Relaxed structures from a DFT study of an O vacancy near the interface of amorphous Al2O3 on amorphous InGaZn4O7

They can include metastable forms and reference structures, such as a clean host or a free molecule. Learned potentials proposed many of the starting structures, and made any amorphous part.

A reaction's end (Al52Ga11HIn11O154Zn44, charge +1), relaxed in r2SCAN:
273
Lattice="11 0 0 0 11 0 0 0 25.5228" pbc="T T T"
Al 3.591 1.323 0.053
Zn 3.595 4.336 0.084
Zn 0.556 1.302 0.156
O 5.565 3.843 0.195
Zn 2.391 6.855 0.195
O 8.622 7.808 0.248
Al 10.671 4.579 0.335
Zn 5.05 8.697 0.331
Ga 6.58 0.475 0.46
In 7.455 5.997 0.515
Zn 10.616 7.926 0.493
O 7.008 9.723 0.556
O 3.18 8.796 0.744
H 8.197 3.904 1.261
O 3.022 5.595 1.43
O 5.951 7.31 1.427
Zn 8.705 1.729 1.598
O 3.965 1.823 1.708
O 10.557 1.419 1.875
O 6.83 1.201 2.126
O 7.985 3.531 2.138
O 10.858 4.485 2.123
O 0.86 7.617 2.141
In 7.724 8.482 2.127
In 5.697 3.094 2.281
Zn 4.483 6.493 2.407
Zn 1.37 5.724 2.543
Zn 2.441 8.854 2.598
Zn 10.848 10.77 2.861
O 9.556 9.282 2.98
Ga 3.074 0.924 3.092
O 1.76 10.608 3.058
Zn 0.341 2.779 3.175
O 4.913 4.828 3.295
In 8.967 4.924 3.541
O 3.827 7.88 3.643
Zn 10.673 7.792 3.687
O 6.99 9.555 3.7
O 2.185 2.426 3.8
Zn 6.329 0.591 3.924
O 4.433 10.972 3.864
O 5.606 2.493 4.363
O 1.964 5.484 4.422
Zn 5.285 8.926 4.483
Ga 8.679 10.003 4.642
O 10.202 3.4 4.676
In 3.412 3.862 4.681
O 10.316 0.137 4.796
Zn 5.782 5.725 4.812
O 9.959 6.339 4.894
O 0.985 8.386 5.003
Zn 2.653 7.295 5.119
O 7.621 5.025 5.24
O 7.718 0.43 5.384
Zn 1.021 10.325 5.38
O 6.37 7.366 5.575
Zn 4.336 0.509 5.742
In 0.379 4.843 5.719
O 8.966 8.631 5.823
Zn 9.476 1.597 5.904
Ga 8.146 6.87 5.924
O 4.683 4.651 6.073
O 2.492 0.262 6.222
In 6.509 3.239 6.171
O 5.123 9.758 6.229
O 1.87 3.614 6.635
In 10.752 7.974 6.745
O 3.315 7.743 6.864
O 5.449 1.468 7.043
Zn 1.581 1.686 7.038
Zn 6.694 10.805 6.952
O 8.248 2.48 7.139
Zn 5.414 8.164 7.284
O 0.599 6.154 7.408
O 0.799 9.571 7.477
Zn 2.871 9.603 7.452
O 10.755 1.517 7.569
O 8.809 6.903 7.728
Zn 4.715 5.114 7.964
O 6.284 4.04 8.189
Zn 2.393 6.787 8.227
O 6.797 9.585 8.439
Zn 9.741 2.885 8.537
Ga 2.005 3.86 8.508
O 5.629 6.745 8.547
Zn 4.28 1.213 8.583
Zn 0.077 10.91 8.665
Zn 7.034 2.359 8.787
O 2.603 2.146 8.882
Zn 7.315 5.62 8.88
O 3.894 10.326 8.941
Zn 10.267 5.717 8.953
O 3.152 5.139 9.12
In 8.395 8.511 9.22
O 8.813 4.476 9.339
O 0.426 4.024 9.403
O 9.556 10.169 9.693
O 2.336 7.777 9.818
O 5.733 1.404 9.933
O 8.599 2.052 10.066
Zn 5.716 10.229 10.076
O 10.425 7.183 10.214
O 1.195 0.005 10.269
O 7.544 7.061 10.437
Zn 5.539 7.279 10.403
In 2.865 9.627 10.7
Ga 8.579 0.386 10.823
In 2.181 1.725 10.983
Ga 1.071 7.292 11.031
Ga 8.448 3.688 11.105
Zn 3.477 5.124 11.224
O 4.776 8.84 11.244
O 6.624 3.925 11.322
O 7.218 10.325 11.319
Ga 5.438 2.489 11.38
Zn 0.434 4.411 11.372
Zn 10.816 10.028 11.427
O 3.734 3.205 11.51
O 3.519 0.332 11.805
O 9.632 4.957 11.828
Zn 8.992 6.945 11.754
O 4.948 6.145 11.945
O 1.709 5.799 12.017
O 1.205 8.827 12.035
O 9.776 0.437 12.204
O 0.74 2.677 12.153
O 9.417 8.651 12.637
Zn 6.482 5.311 12.759
O 8.463 2.662 12.866
Zn 4.744 7.847 12.981
Zn 7.76 9.581 13.018
O 5.66 1.631 13.11
Ga 10.195 2.006 13.135
Al 4.146 0.543 13.41
O 8.012 6.233 13.602
Zn 0.023 8.587 13.685
Zn 9.675 5.282 13.787
O 3.014 7.539 13.864
Zn 4.315 3.283 14.03
Al 2.006 6.084 14.009
Ga 7.121 2.437 14.099
Zn 1.588 2.689 14.139
O 6.35 8.319 14.095
O 2.724 4.441 14.206
O 0.22 6.67 14.211
O 3.215 1.675 14.28
O 6.187 4.083 14.318
O 4.236 9.986 14.317
O 0.226 1.248 14.403
O 10.52 3.72 14.38
O 7.216 10.637 14.588
O 1.244 9.623 14.829
Al 2.867 8.925 14.93
Al 7.578 7.311 14.963
Al 5.794 9.759 15.235
Al 0.372 10.998 15.543
O 7.802 1.896 15.746
O 9.052 7.823 15.83
O 9.716 10.423 15.942
Al 8.134 0.188 15.956
Al 5.892 4.776 16.043
O 4.351 5.706 15.998
O 1.821 6.017 15.974
Al 0.179 6.712 16.041
O 4.585 3.257 16.136
Al 10.749 3.77 16.1
Al 2.963 4.446 16.125
O 1.489 3.263 16.241
O 6.84 6.368 16.234
O 5.324 0.165 16.529
O 10.093 5.416 16.571
O 3.191 8.42 16.581
O 6.361 8.898 16.686
O 7.383 4.147 16.974
Al 9.73 8.968 16.958
O 0.901 0.528 17.055
Al 4.825 1.787 17.078
O 0.328 8.192 17.058
O 9.848 2.853 17.233
Al 3.504 6.502 17.392
Al 1.604 2 17.508
Al 7.952 2.528 17.515
Al 8.522 5.383 17.514
O 7.731 0.025 17.706
Al 6.417 7.463 17.791
Al 1.919 8.654 17.809
O 3.273 1.541 17.919
O 3.065 4.732 17.915
Al 6.071 10.249 17.948
O 6.148 2.329 18.193
O 5.012 6.573 18.436
O 7.771 6.603 18.574
O 2.406 7.198 18.615
O 9.464 9.425 18.661
O 2.195 10.032 18.832
O 1.083 2.935 18.912
O 8.773 1.906 19.093
Al 10.186 3.075 19.089
O 9.159 4.574 19.073
O 5.989 8.833 19.07
Al 8.93 0.142 19.221
Al 3.301 0.347 19.228
O 5.061 0.128 19.293
Al 2.486 4.173 19.453
Al 5.718 3.101 19.7
O 3.916 3.107 20.097
O 6.436 4.691 20.054
O 1.128 5.283 20.062
Al 8.174 5.605 20.141
Al 5.18 5.939 20.076
Al 9.976 8.485 20.054
O 0.705 8.401 20.154
O 10.654 0.25 20.263
Al 2.005 6.953 20.319
Al 1.159 10.138 20.406
O 9.333 6.965 20.475
Al 5.024 8.653 20.544
O 7.741 10.823 20.543
O 3.564 5.583 20.647
Al 6.083 0.348 20.8
O 2.426 0.422 20.78
O 10.523 3.035 20.94
O 3.294 8.339 20.96
O 5.883 2.063 21.129
O 5.845 7.175 21.191
Al 0.559 4.366 21.426
O 9.469 9.168 21.635
O 5.292 10 21.634
Al 10.734 1.433 21.662
Al 4.242 2.623 21.831
O 8.353 5.519 22.034
O 2.167 3.769 22.074
O 1.807 6.626 22.134
Al 9.008 7.275 22.191
Al 8.394 10.505 22.205
O 0.929 10.06 22.353
O 9.229 1.136 22.528
Al 3.271 5.335 22.509
Al 2.332 0.312 22.569
Al 2.941 8.078 22.72
O 3.941 1.147 22.768
O 4.693 4.062 22.826
O 1.054 1.609 22.946
O 6.831 0.317 23.024
O 10.773 4.805 22.983
Al 5.939 7.238 23.065
O 7.639 7.866 23.089
O 4.177 6.846 23.164
Al 8.947 4.548 23.342
O 10.41 7.49 23.276
Al 5.051 10.574 23.349
O 7.545 3.352 23.421
Al 10.599 9.303 23.364
O 3.239 9.839 23.469
Al 7.907 1.635 23.583
Al 0.782 6.361 23.648
Al 1.634 3.259 23.784
O 8.959 9.958 23.878
Al 6.024 4.172 23.996
O 2.288 5.105 24.121
O 5.746 8.886 24.061
O 6.443 5.863 24.183
O 1.896 7.874 24.197
Al 7.711 8.916 24.553
O 3.004 2.725 24.785
Al 2.1 9.556 24.996
O 4.998 0.378 25.068
O 0.369 3.146 25.108
O 0.28 9.553 25.082
O 9.022 4.717 25.16
O 8.011 1.433 25.312
O 0.339 6.147 25.432
O 2.17 0.292 25.508

A reaction's end (Al52Ga11HIn11O154Zn44, charge +1), relaxed in r2SCAN:
273
Lattice="11 0 0 0 11 0 0 0 25.5228" pbc="T T T"
O 2.179 0.283 0.004
Al 3.634 1.302 0.048
Zn 3.587 4.328 0.046
O 5.562 3.894 0.146
Zn 0.572 1.318 0.21
O 8.559 7.612 0.205
Al 10.66 4.561 0.323
Zn 2.327 6.851 0.251
Zn 10.557 7.884 0.433
Zn 5.043 8.756 0.365
In 7.446 5.7 0.5
Ga 6.685 0.397 0.566
O 6.991 9.591 0.679
O 3.166 8.78 0.771
O 5.606 6.944 1.224
Zn 8.611 2.315 1.406
O 2.834 5.468 1.426
O 3.962 1.877 1.694
O 10.432 1.601 1.837
O 7.76 4.07 2.047
H 6.121 7.146 2.033
O 6.894 1.389 2.114
O 10.72 4.519 2.135
O 0.83 7.628 2.13
In 5.682 3.192 2.283
In 7.948 8.321 2.265
Zn 4.102 6.425 2.502
Zn 1.225 5.731 2.578
Zn 2.364 8.927 2.594
Zn 10.776 10.967 2.825
O 9.629 9.409 2.972
O 1.705 10.697 3.047
Ga 3.069 0.977 3.069
Zn 0.333 2.807 3.175
O 4.846 4.875 3.343
O 3.793 7.955 3.633
O 7.012 9.659 3.632
In 8.932 4.791 3.652
Zn 10.651 7.859 3.695
O 4.44 0.013 3.814
O 2.168 2.469 3.791
Zn 6.354 0.66 3.869
O 5.553 2.533 4.383
O 1.952 5.528 4.422
Zn 5.323 9.001 4.437
Ga 8.676 10.089 4.611
O 10.219 3.395 4.725
In 3.39 3.877 4.72
O 10.312 0.221 4.804
Zn 5.749 5.781 4.834
O 9.923 6.319 4.801
O 0.969 8.427 5.01
Zn 2.636 7.353 5.13
O 7.581 5.062 5.282
Zn 1.025 10.383 5.318
O 7.703 0.482 5.398
O 6.366 7.43 5.559
Zn 4.345 0.572 5.689
In 0.378 4.902 5.73
O 9.001 8.659 5.726
Zn 9.462 1.627 5.94
Ga 8.146 6.93 5.89
O 4.663 4.698 6.097
O 2.496 0.317 6.179
In 6.47 3.269 6.194
O 5.082 9.797 6.202
O 1.86 3.649 6.634
In 10.738 8.06 6.776
O 3.315 7.771 6.867
Zn 6.663 10.834 6.934
O 5.426 1.497 7.045
Zn 1.565 1.71 7.026
O 8.232 2.532 7.151
Zn 5.411 8.2 7.267
O 0.583 6.217 7.396
Zn 2.897 9.658 7.404
O 0.823 9.635 7.473
O 10.75 1.558 7.589
O 8.829 6.989 7.698
Zn 4.698 5.151 7.985
O 6.254 4.059 8.217
Zn 2.382 6.824 8.227
O 6.771 9.604 8.413
Zn 9.734 2.931 8.543
Ga 1.996 3.88 8.512
O 5.631 6.778 8.54
Zn 4.267 1.239 8.585
Zn 0.087 10.95 8.676
Zn 7.028 2.382 8.795
O 2.586 2.166 8.883
Zn 7.293 5.641 8.891
Zn 10.252 5.763 8.945
O 3.883 10.352 8.935
O 3.132 5.167 9.127
In 8.362 8.554 9.239
O 8.8 4.519 9.339
O 0.411 4.067 9.391
O 9.557 10.196 9.677
O 2.332 7.787 9.83
O 5.731 1.415 9.934
O 8.597 2.08 10.068
Zn 5.698 10.252 10.068
O 10.423 7.204 10.226
O 1.187 0.023 10.288
O 7.538 7.078 10.435
Zn 5.529 7.299 10.401
In 2.855 9.642 10.691
Ga 8.579 0.406 10.812
In 2.181 1.739 10.993
Ga 1.069 7.302 11.043
Ga 8.441 3.709 11.111
Zn 3.471 5.138 11.228
O 4.769 8.859 11.242
O 6.617 3.939 11.324
O 7.237 10.299 11.277
Ga 5.435 2.5 11.383
Zn 0.429 4.422 11.367
Zn 10.805 10.035 11.436
O 3.732 3.218 11.51
O 3.526 0.342 11.796
O 9.63 4.968 11.83
Zn 8.988 6.955 11.755
O 4.946 6.159 11.94
O 1.704 5.804 12.021
O 1.201 8.841 12.042
O 0.73 2.688 12.15
O 9.759 0.448 12.205
O 9.414 8.662 12.638
Zn 6.473 5.322 12.766
O 8.456 2.674 12.868
Zn 4.735 7.859 12.979
Zn 7.752 9.589 13.007
O 5.663 1.628 13.105
Ga 10.187 2.015 13.137
Al 4.147 0.541 13.405
O 8.01 6.237 13.599
Zn 0.018 8.586 13.689
Zn 9.671 5.281 13.792
O 3.01 7.537 13.866
Zn 4.31 3.282 14.031
Al 2.002 6.081 14.015
Ga 7.118 2.436 14.102
Zn 1.582 2.683 14.139
O 6.348 8.321 14.088
O 2.713 4.434 14.206
O 0.215 6.667 14.213
O 3.213 1.673 14.269
O 6.179 4.08 14.315
O 4.232 9.984 14.314
O 0.221 1.24 14.396
O 10.51 3.713 14.383
O 7.21 10.636 14.583
O 1.24 9.62 14.831
Al 2.862 8.923 14.932
Al 7.574 7.312 14.963
Al 5.791 9.754 15.235
Al 0.365 10.994 15.542
O 7.797 1.886 15.746
O 9.052 7.813 15.835
O 9.711 10.414 15.941
Al 8.127 0.178 15.957
Al 5.887 4.771 16.042
O 4.34 5.693 15.989
O 1.816 6.012 15.975
Al 0.172 6.708 16.044
O 4.582 3.245 16.134
Al 10.745 3.756 16.104
Al 2.955 4.434 16.124
O 1.485 3.248 16.243
O 6.824 6.362 16.219
O 5.321 0.151 16.532
O 10.095 5.403 16.571
O 3.188 8.415 16.581
O 6.368 8.89 16.681
O 7.381 4.138 16.97
Al 9.727 8.961 16.963
O 0.898 0.518 17.055
Al 4.824 1.775 17.076
O 0.327 8.187 17.062
O 9.841 2.84 17.237
Al 3.497 6.492 17.384
Al 1.605 1.985 17.513
Al 7.946 2.514 17.517
Al 8.531 5.36 17.515
O 7.729 0.013 17.709
Al 6.414 7.447 17.78
Al 1.918 8.649 17.813
O 3.275 1.521 17.919
O 3.058 4.72 17.91
Al 6.072 10.235 17.954
O 6.148 2.312 18.189
O 5.01 6.551 18.419
O 7.767 6.582 18.558
O 2.405 7.188 18.613
O 9.466 9.419 18.667
O 2.201 10.024 18.84
O 1.081 2.919 18.917
O 8.766 1.889 19.099
Al 10.182 3.053 19.095
O 9.167 4.561 19.075
O 5.982 8.81 19.063
Al 8.925 0.126 19.235
Al 3.312 0.336 19.237
O 5.069 0.105 19.31
Al 2.495 4.163 19.454
Al 5.72 3.072 19.704
O 6.437 4.666 20.042
O 3.916 3.076 20.081
O 1.126 5.264 20.064
Al 8.173 5.6 20.128
Al 5.18 5.912 20.055
Al 9.984 8.494 20.067
O 0.711 8.387 20.159
O 10.668 0.225 20.268
Al 2.005 6.939 20.318
Al 1.177 10.12 20.419
O 9.308 6.984 20.462
Al 5.026 8.628 20.545
O 3.561 5.558 20.624
O 7.747 10.785 20.563
Al 6.088 0.316 20.83
O 2.447 0.406 20.796
O 10.514 2.996 20.949
O 3.295 8.322 20.965
O 5.875 2.033 21.131
O 5.842 7.141 21.171
Al 0.573 4.318 21.413
Al 10.734 1.393 21.677
O 9.507 9.165 21.665
O 5.299 9.957 21.656
Al 4.219 2.587 21.82
O 8.379 5.49 22
O 2.186 3.726 22.052
O 1.822 6.609 22.131
Al 9.015 7.246 22.188
Al 8.375 10.444 22.243
O 0.949 10.037 22.369
Al 3.278 5.313 22.489
Al 2.347 0.287 22.587
O 9.238 1.071 22.554
Al 2.955 8.053 22.73
O 3.963 1.113 22.792
O 4.689 4.04 22.78
O 6.826 0.29 23.017
O 1.062 1.586 22.951
O 10.799 4.771 22.962
Al 5.952 7.199 23.048
O 7.629 7.867 23.03
O 4.193 6.815 23.152
Al 8.968 4.501 23.289
O 10.42 7.457 23.273
O 7.548 3.311 23.379
Al 10.59 9.279 23.363
Al 5.077 10.543 23.381
O 3.258 9.814 23.498
Al 7.902 1.599 23.579
Al 0.797 6.326 23.637
Al 1.656 3.233 23.778
Al 6.022 4.145 23.927
O 8.926 9.885 23.927
O 2.297 5.073 24.096
O 6.498 5.815 24.117
O 5.769 8.84 24.101
O 1.914 7.842 24.208
Al 7.691 8.802 24.591
O 3.045 2.691 24.749
Al 2.095 9.537 25.003
O 5.064 0.326 25.139
O 0.426 3.149 25.132
O 9.061 4.66 25.077
O 0.276 9.517 25.08
O 8.028 1.402 25.303
O 0.337 6.124 25.424

A reaction's end (Al52Ga11HIn11O154Zn44, charge +1), relaxed in r2SCAN:
273
Lattice="11 0 0 0 11 0 0 0 25.5228" pbc="T T T"
O 2.204 0.29 0.013
Zn 3.646 4.3 0.048
Zn 2.545 6.793 0.036
Al 3.655 1.303 0.067
O 5.602 3.892 0.137
Al 10.766 4.568 0.072
Zn 0.566 1.282 0.244
O 8.597 7.623 0.296
Zn 5.124 8.648 0.39
Ga 6.702 0.457 0.536
In 7.42 5.661 0.526
Zn 10.613 7.881 0.473
O 7.064 9.675 0.622
O 3.228 8.763 0.742
O 3.118 5.614 1.373
O 6.048 7.142 1.42
Zn 8.61 2.337 1.464
O 3.948 1.896 1.711
O 10.424 1.568 1.859
O 0.095 4.459 1.882
O 7.715 4.039 2.032
O 6.881 1.365 2.135
O 0.805 7.612 2.156
In 7.755 8.347 2.171
In 5.681 3.19 2.329
H 10.372 4.965 2.306
Zn 4.514 6.529 2.444
Zn 1.552 5.832 2.517
Zn 2.369 8.902 2.558
Zn 10.707 10.882 2.833
O 9.524 9.307 3.024
O 1.66 10.675 2.984
Ga 3.018 0.962 3.056
Zn 0.272 2.751 3.245
O 4.853 4.886 3.403
O 3.776 7.928 3.612
In 8.646 5.146 3.727
Zn 10.616 7.779 3.698
O 6.934 9.542 3.653
O 2.129 2.453 3.793
O 4.392 10.996 3.804
Zn 6.298 0.631 3.857
O 5.487 2.506 4.417
O 1.926 5.535 4.419
O 10.144 3.7 4.49
Zn 5.213 9.008 4.475
Ga 8.592 10.003 4.63
In 3.343 3.877 4.724
O 10.243 0.199 4.8
Zn 5.651 5.806 4.973
O 0.95 8.44 4.972
O 9.868 6.512 5.133
Zn 2.617 7.357 5.115
Zn 0.974 10.374 5.335
O 7.605 0.416 5.382
O 7.48 5.097 5.461
O 6.299 7.469 5.625
Zn 4.296 0.625 5.672
In 0.31 4.953 5.722
O 8.86 8.79 5.979
O 2.445 0.345 6.148
Zn 9.331 1.405 6.07
Ga 8.062 7.013 6.069
In 6.42 3.258 6.228
O 4.579 4.656 6.158
O 4.955 9.812 6.232
O 1.756 3.648 6.621
In 10.709 8.033 6.735
O 3.276 7.749 6.867
Zn 6.573 10.801 6.948
Zn 1.501 1.708 7.025
O 5.386 1.488 7.062
O 8.188 2.485 7.165
Zn 5.333 8.208 7.321
O 0.811 9.61 7.444
Zn 2.896 9.67 7.367
O 0.559 6.214 7.453
O 10.691 1.503 7.605
O 8.73 6.976 7.84
Zn 4.663 5.12 8.049
Zn 2.339 6.832 8.245
O 6.228 4.043 8.254
O 6.683 9.589 8.434
Ga 1.938 3.886 8.495
Zn 4.223 1.234 8.595
Zn 9.712 2.916 8.556
O 5.584 6.762 8.572
Zn 0.081 10.89 8.681
Zn 6.999 2.367 8.823
O 2.54 2.168 8.861
Zn 7.275 5.645 8.913
O 3.832 10.351 8.942
Zn 10.218 5.765 8.976
O 3.075 5.152 9.147
In 8.285 8.575 9.288
O 0.366 4.029 9.402
O 8.773 4.498 9.353
O 9.538 10.178 9.686
O 5.693 1.397 9.949
O 2.345 7.764 9.867
O 8.569 2.063 10.078
Zn 5.657 10.263 10.096
O 1.16 0.008 10.296
O 10.426 7.176 10.28
Zn 5.493 7.294 10.425
O 7.499 7.075 10.49
In 2.831 9.636 10.704
Ga 8.575 0.396 10.822
In 2.155 1.733 10.974
Ga 8.425 3.699 11.119
Ga 1.072 7.288 11.075
Zn 3.451 5.125 11.233
O 6.6 3.925 11.338
O 4.75 8.866 11.263
O 7.242 10.261 11.26
Ga 5.412 2.496 11.39
Zn 0.41 4.417 11.37
O 3.708 3.206 11.505
Zn 10.783 10.009 11.45
O 3.498 0.345 11.805
O 9.613 4.952 11.843
Zn 8.984 6.949 11.768
O 1.695 5.784 12.046
O 4.921 6.145 11.959
O 1.196 8.836 12.063
O 9.75 0.437 12.217
O 0.724 2.683 12.153
O 9.413 8.659 12.656
Zn 6.469 5.325 12.764
O 8.454 2.662 12.869
Zn 4.731 7.852 12.989
Zn 7.746 9.579 13.007
O 5.652 1.621 13.108
Ga 10.187 2.009 13.14
Al 4.132 0.539 13.408
O 8.007 6.232 13.608
Zn 0.015 8.584 13.71
Zn 9.668 5.278 13.799
O 3.005 7.532 13.867
Zn 4.316 3.277 14.041
Al 2.003 6.072 14.012
Ga 7.115 2.43 14.098
Zn 1.589 2.684 14.13
O 6.346 8.319 14.09
O 2.723 4.428 14.212
O 0.218 6.664 14.222
O 3.216 1.67 14.295
O 6.185 4.076 14.315
O 4.232 9.983 14.314
O 0.229 1.243 14.397
O 10.516 3.712 14.383
O 7.212 10.636 14.578
O 1.248 9.622 14.843
Al 2.866 8.921 14.928
Al 7.575 7.314 14.963
Al 5.793 9.756 15.231
Al 0.376 0.001 15.546
O 7.81 1.886 15.739
O 9.047 7.818 15.837
Al 8.14 0.177 15.945
O 9.722 10.413 15.93
Al 5.899 4.768 16.039
O 4.354 5.692 15.989
O 1.829 6.006 15.978
Al 0.19 6.699 16.047
O 4.595 3.248 16.137
Al 10.758 3.755 16.1
Al 2.966 4.433 16.128
O 1.495 3.252 16.249
O 6.834 6.36 16.224
O 5.333 0.15 16.529
O 10.105 5.402 16.568
O 3.205 8.41 16.573
O 6.375 8.891 16.676
O 7.394 4.137 16.969
Al 9.738 8.963 16.955
O 0.894 0.53 17.062
Al 4.836 1.774 17.067
O 0.334 8.181 17.057
O 9.854 2.842 17.235
Al 3.516 6.493 17.38
Al 1.617 1.99 17.517
Al 7.964 2.511 17.507
Al 8.542 5.363 17.508
O 7.749 0.019 17.701
Al 6.434 7.452 17.776
Al 1.929 8.643 17.796
O 3.289 1.521 17.913
O 3.08 4.72 17.915
Al 6.097 10.236 17.945
O 6.165 2.305 18.176
O 5.024 6.572 18.423
O 7.788 6.591 18.553
O 2.417 7.187 18.6
O 9.488 9.431 18.657
O 2.211 10.021 18.812
O 1.097 2.922 18.925
O 8.783 1.896 19.097
Al 10.196 3.064 19.092
O 9.182 4.57 19.07
O 6.034 8.817 19.065
Al 8.948 0.135 19.226
Al 3.333 0.319 19.211
O 5.089 0.096 19.303
Al 2.511 4.165 19.458
Al 5.749 3.085 19.68
O 6.454 4.678 20.025
O 3.947 3.084 20.08
O 1.14 5.277 20.055
Al 8.191 5.616 20.115
Al 5.2 5.924 20.055
O 0.733 8.392 20.147
Al 10.006 8.502 20.052
O 10.696 0.236 20.26
Al 2.022 6.945 20.299
O 9.344 6.987 20.449
Al 1.199 10.123 20.4
Al 5.072 8.639 20.541
O 3.582 5.568 20.62
O 7.777 10.805 20.561
Al 6.115 0.32 20.811
O 2.484 0.386 20.769
O 3.335 8.338 20.939
O 10.525 3.019 20.954
O 5.929 2.042 21.104
O 5.87 7.148 21.18
Al 0.572 4.352 21.412
O 9.512 9.175 21.644
Al 10.768 1.408 21.659
O 5.354 9.96 21.661
Al 4.297 2.583 21.798
O 2.181 3.764 22.041
O 8.365 5.524 21.979
O 1.85 6.625 22.11
Al 9.03 7.281 22.168
Al 8.409 10.468 22.241
O 0.99 10.021 22.353
Al 3.299 5.323 22.476
Al 2.4 0.273 22.552
O 9.283 1.086 22.559
Al 2.986 8.089 22.695
O 4.008 1.118 22.752
O 4.713 4.045 22.761
O 1.129 1.569 22.89
O 6.872 0.305 23.037
O 10.788 4.832 22.954
Al 5.978 7.215 23.06
O 7.665 7.864 23.067
O 4.207 6.838 23.156
Al 8.952 4.542 23.265
O 10.432 7.493 23.253
O 7.568 3.328 23.36
Al 10.633 9.299 23.37
Al 5.122 10.551 23.389
O 3.301 9.837 23.485
Al 7.948 1.622 23.586
Al 0.808 6.39 23.589
Al 1.728 3.168 23.726
Al 6.04 4.149 23.916
O 8.976 9.896 23.921
O 2.349 5.082 24.096
O 6.505 5.82 24.123
O 5.796 8.844 24.111
O 1.933 7.89 24.155
Al 7.748 8.816 24.606
O 3.099 2.683 24.732
O 0.451 3.078 25.015
Al 2.141 9.547 25.004
O 5.088 0.367 25.123
O 9.093 4.701 25.051
O 0.315 9.527 25.095
O 8.062 1.462 25.315
O 0.414 6.166 25.363
